Relaxed structures from a DFT study of Ir(acac)(CO)2 adsorbed on Ir(111) precovered with 5.6 CO per nm²

They can include metastable forms and reference structures, such as a clean host or a free molecule. Learned potentials proposed many of the starting structures, and made any amorphous part.

A slab (C16H7Ir151O13), relaxed in rev-vdW-DF2 with the first 100 atoms held:
187
Lattice="13.643 0 0 -6.8215 11.8152 0 0 0 35" pbc="T T F"
Ir 1.364 0.788 6
Ir 4.093 0.788 6
Ir 6.821 0.788 6
Ir 9.55 0.788 6
Ir 12.279 0.788 6
Ir 0 3.151 6
Ir 2.729 3.151 6
Ir 5.457 3.151 6
Ir 8.186 3.151 6
Ir 10.914 3.151 6
Ir -1.364 5.514 6
Ir 1.364 5.514 6
Ir 4.093 5.514 6
Ir 6.822 5.514 6
Ir 9.55 5.514 6
Ir -2.729 7.877 6
Ir 0 7.877 6
Ir 2.729 7.877 6
Ir 5.457 7.877 6
Ir 8.186 7.877 6
Ir -4.093 10.24 6
Ir -1.364 10.24 6
Ir 1.364 10.24 6
Ir 4.093 10.24 6
Ir 6.822 10.24 6
Ir 0 0 8.228
Ir 2.729 0 8.228
Ir 5.457 0 8.228
Ir 8.186 0 8.228
Ir 10.914 0 8.228
Ir -1.364 2.363 8.228
Ir 1.364 2.363 8.228
Ir 4.093 2.363 8.228
Ir 6.822 2.363 8.228
Ir 9.55 2.363 8.228
Ir -2.729 4.726 8.228
Ir 0 4.726 8.228
Ir 2.729 4.726 8.228
Ir 5.457 4.726 8.228
Ir 8.186 4.726 8.228
Ir -4.093 7.089 8.228
Ir -1.364 7.089 8.228
Ir 1.364 7.089 8.228
Ir 4.093 7.089 8.228
Ir 6.821 7.089 8.228
Ir -5.457 9.452 8.228
Ir -2.729 9.452 8.228
Ir 0 9.452 8.228
Ir 2.729 9.452 8.228
Ir 5.457 9.452 8.228
Ir 0 1.575 10.456
Ir 2.729 1.575 10.456
Ir 5.457 1.575 10.456
Ir 8.186 1.575 10.456
Ir 10.914 1.575 10.456
Ir -1.364 3.938 10.456
Ir 1.364 3.938 10.456
Ir 4.093 3.938 10.456
Ir 6.822 3.938 10.456
Ir 9.55 3.938 10.456
Ir -2.729 6.301 10.456
Ir 0 6.301 10.456
Ir 2.729 6.301 10.456
Ir 5.457 6.301 10.456
Ir 8.186 6.301 10.456
Ir -4.093 8.665 10.456
Ir -1.364 8.665 10.456
Ir 1.364 8.665 10.456
Ir 4.093 8.665 10.456
Ir 6.821 8.665 10.456
Ir -5.457 11.027 10.456
Ir -2.729 11.027 10.456
Ir 0 11.027 10.456
Ir 2.729 11.027 10.456
Ir 5.457 11.027 10.456
Ir 1.364 0.788 12.684
Ir 4.093 0.788 12.684
Ir 6.821 0.788 12.684
Ir 9.55 0.788 12.684
Ir 12.279 0.788 12.684
Ir 0 3.151 12.684
Ir 2.729 3.151 12.684
Ir 5.457 3.151 12.684
Ir 8.186 3.151 12.684
Ir 10.914 3.151 12.684
Ir -1.364 5.514 12.684
Ir 1.364 5.514 12.684
Ir 4.093 5.514 12.684
Ir 6.822 5.514 12.684
Ir 9.55 5.514 12.684
Ir -2.729 7.877 12.684
Ir 0 7.877 12.684
Ir 2.729 7.877 12.684
Ir 5.457 7.877 12.684
Ir 8.186 7.877 12.684
Ir -4.093 10.24 12.684
Ir -1.364 10.24 12.684
Ir 1.364 10.24 12.684
Ir 4.093 10.24 12.684
Ir 6.822 10.24 12.684
Ir 2.722 0.015 14.906
Ir 5.459 0.006 14.886
Ir 8.188 0.007 14.895
Ir -1.366 2.371 14.899
Ir 1.372 2.357 14.902
Ir 4.083 2.359 14.903
Ir 6.836 2.371 14.931
Ir 9.536 2.362 14.906
Ir -2.718 4.729 14.933
Ir -0.017 4.726 14.91
Ir 2.727 4.735 14.897
Ir 5.461 4.722 14.9
Ir 8.179 4.714 14.909
Ir -4.089 7.08 14.898
Ir -1.369 7.074 14.905
Ir 1.373 7.093 14.932
Ir 4.077 7.087 14.907
Ir 6.819 7.095 14.898
Ir -2.731 9.449 14.889
Ir 0.011 9.443 14.899
Ir 2.721 9.441 14.907
Ir 8.164 9.446 14.906
Ir 5.466 9.457 14.932
Ir 4.095 11.81 14.9
Ir 6.808 11.803 14.904
Ir 0.005 1.572 17.05
Ir 10.914 1.578 17.049
Ir 4.086 3.93 17.047
Ir 5.459 6.305 17.048
Ir 8.186 6.297 17.049
Ir 2.729 11.026 17.05
Ir 5.443 1.549 17.062
Ir 1.371 3.934 17.051
Ir 9.544 3.935 17.069
Ir -0.004 6.299 17.068
Ir -4.076 8.693 17.052
Ir -1.382 8.691 17.057
Ir 4.087 8.663 17.066
Ir -5.443 11.027 17.063
Ir -2.722 11.02 17.063
Ir -0.027 11.033 17.053
Ir 2.732 1.57 17.314
Ir 8.192 1.555 17.304
Ir -1.351 3.922 17.304
Ir 6.809 3.96 17.299
Ir -2.737 6.335 17.301
Ir 2.738 6.284 17.298
Ir 6.838 8.648 17.296
Ir 1.349 8.692 17.295
Ir 5.449 11.053 17.299
C 8.281 1.391 19.14
C -1.245 3.754 19.137
C 6.644 4.098 19.134
C 2.832 6.121 19.136
C -2.815 6.499 19.136
C 6.934 8.471 19.131
C 1.249 8.837 19.134
C 5.352 11.205 19.136
C 2.72 1.576 19.16
O 8.337 1.288 20.291
O 2.712 1.58 20.315
O -1.18 3.642 20.287
O 6.523 4.188 20.281
O 2.89 6.018 20.286
O -2.862 6.611 20.287
O 6.994 8.352 20.28
O 1.185 8.931 20.284
O 5.288 11.307 20.286
H 9.432 3.693 21.113
C 9.491 4.194 22.094
H 8.839 5.076 22.054
H 10.53 4.498 22.258
C 9.008 3.25 23.158
O 7.727 3.194 23.287
O 4.105 3.07 23.369
H 10.985 2.656 23.688
C 5.082 2.669 23.839
C 9.929 2.507 23.907
Ir 6.656 2.031 24.563
C 9.601 1.605 24.924
H 11.681 1.13 25.307
O 8.404 1.327 25.319
H 3.702 11.602 25.561
C 10.68 0.871 25.666
C 5.685 0.985 25.733
O 5.085 0.323 26.466
H 10.606 1.103 26.739
